Relaxed structures: MoSSe on MoTeSe

In the stack, the two sheets are strained by up to about 3% to share a cell.

The stack (Mo25S13Se25Te12), relaxed in r2SCAN+rVV10:
75
Lattice="11.7711 0 0 -5.8856 10.1941 0 0 0 24.1973" pbc="T T F"
Te 1.962 0 6.99
Te 7.847 0 6.991
Te -0.981 1.699 6.991
Te 4.905 1.699 6.991
Te 1.962 3.398 6.991
Te 7.848 3.398 6.991
Te -0.981 5.097 6.991
Te 4.905 5.097 6.991
Te -3.924 6.796 6.991
Te 1.962 6.796 6.991
Te -0.981 8.495 6.991
Te 4.905 8.495 6.991
Mo -0.001 0 8.851
Mo 5.885 0.001 8.852
Mo 2.943 1.701 8.852
Mo 8.827 1.698 8.852
Mo -0.001 3.398 8.853
Mo 5.886 3.398 8.852
Mo -2.942 5.096 8.853
Mo 2.943 5.097 8.853
Mo 0 6.796 8.854
Mo 5.886 6.795 8.852
Mo -2.942 8.496 8.852
Mo 2.942 8.494 8.853
Se 1.961 0.003 10.46
Se 4.904 1.702 10.469
Se 10.785 1.698 10.465
Se 1.959 3.399 10.469
Se 7.848 3.397 10.47
Se -0.981 5.098 10.47
Se 4.907 5.094 10.469
Se -3.919 6.796 10.464
Se 1.962 6.794 10.47
Se -0.979 8.498 10.468
Se 4.905 8.491 10.462
Se 1.961 10.193 10.469
Se 5.292 0.428 13.988
Se 8.461 1.218 13.987
Se -0.138 2.002 13.992
Se 3.029 2.783 13.989
Se 6.194 3.568 13.986
Se -2.406 4.353 13.987
Se 0.764 5.137 13.986
Se 3.928 5.923 13.989
Se 7.096 6.705 13.993
Se -1.502 7.485 13.99
Se 1.667 8.274 13.987
Se 4.836 9.061 13.995
Se -3.763 9.838 13.997
Mo 0.31 0.171 15.677
Mo 3.481 0.954 15.676
Mo 6.649 1.738 15.673
Mo 9.818 2.523 15.674
Mo 1.217 3.307 15.675
Mo 4.385 4.091 15.674
Mo 7.553 4.874 15.674
Mo -1.048 5.658 15.674
Mo 2.12 6.444 15.675
Mo 5.289 7.228 15.676
Mo -3.312 8.01 15.677
Mo -0.143 8.795 15.674
Mo 3.025 9.581 15.675
S 5.292 0.431 17.189
S 8.459 1.214 17.19
S -0.143 2 17.19
S 3.027 2.786 17.189
S 6.194 3.568 17.189
S -2.406 4.352 17.189
S 0.763 5.136 17.19
S 3.932 5.921 17.19
S 7.099 6.706 17.19
S -1.5 7.489 17.19
S 1.668 8.273 17.189
S 4.837 9.057 17.19
S -3.765 9.84 17.19
